Relaxed crystal structures

Sr3Co2O7 (I4/mmm), relaxed in r2SCAN:
{"group": "I4/mmm", "cell": {"a": 3.847, "c": 19.49}, "sites": [["Sr", "2a", 0, 0, 0], ["Sr", "4e", 0, 0, 0.1805], ["Co", "4e", 0, 0, 0.4051], ["O", "2b", 0, 0, 0.5], ["O", "4e", 0, 0, 0.3095], ["O", "8g", 0, 0.5, 0.0943]]}

Ca2Co3O7 (C2/m), relaxed in r2SCAN:
{"group": "C2/m", "cell": {"a": 9.52, "b": 2.914, "c": 8.648, "beta": 106.04}, "sites": [["Ca", "4i", 0.3078, 0, 0.2038], ["Co", "2a", 0, 0, 0], ["Co", "4i", 0.1187, 0, 0.4215], ["O", "2d", 0, 0.5, 0.5], ["O", "4i", 0.991, 0, 0.2145], ["O", "4i", 0.6345, 0, 0.0403], ["O", "4i", 0.7317, 0, 0.3798]]}

Ca2Rh3O7 (C2/m), relaxed in r2SCAN:
{"group": "C2/m", "cell": {"a": 9.9, "b": 3.103, "c": 8.908, "beta": 105.12}, "sites": [["Ca", "4i", 0.3026, 0, 0.1976], ["Rh", "2a", 0, 0, 0], ["Rh", "4i", 0.1158, 0, 0.4191], ["O", "2d", 0, 0.5, 0.5], ["O", "4i", 0.9764, 0, 0.2136], ["O", "4i", 0.6387, 0, 0.0436], ["O", "4i", 0.7318, 0, 0.3733]]}

La3Ni2O7 (I4/mmm), relaxed in r2SCAN:
{"group": "I4/mmm", "cell": {"a": 3.817, "c": 20.477}, "sites": [["La", "2a", 0, 0, 0], ["La", "4e", 0, 0, 0.1792], ["Ni", "4e", 0, 0, 0.4033], ["O", "2b", 0, 0, 0.5], ["O", "4e", 0, 0, 0.2956], ["O", "8g", 0, 0.5, 0.0971]]}

Hg2Co3O7 (Cm), relaxed in r2SCAN:
{"group": "Cm", "cell": {"a": 4.855, "b": 8.446, "c": 9.299, "beta": 100.23}, "sites": [["Hg", "2a", 0.5769, 0, 0.3059], ["Hg", "2a", 0.7027, 0, 0.678], ["Co", "2a", -0.0169, 0, -0.0031], ["Co", "4b", -0.0189, 0.3285, -0.0105], ["O", "2a", 0.3596, 0, 0.0986], ["O", "4b", 0.3474, 0.3314, 0.0948], ["O", "2a", 0.6183, 0, 0.8843], ["O", "4b", 0.6112, 0.3351, 0.8892], ["O", "2a", 0.8424, 0, 0.492]]}

Ba3Rh2O7 (I4/mmm), relaxed in r2SCAN:
{"group": "I4/mmm", "cell": {"a": 4.008, "c": 21.402}, "sites": [["Ba", "2a", 0, 0, 0], ["Ba", "4e", 0, 0, 0.1836], ["Rh", "4e", 0, 0, 0.4037], ["O", "2b", 0, 0, 0.5], ["O", "4e", 0, 0, 0.3099], ["O", "8g", 0, 0.5, 0.0958]]}
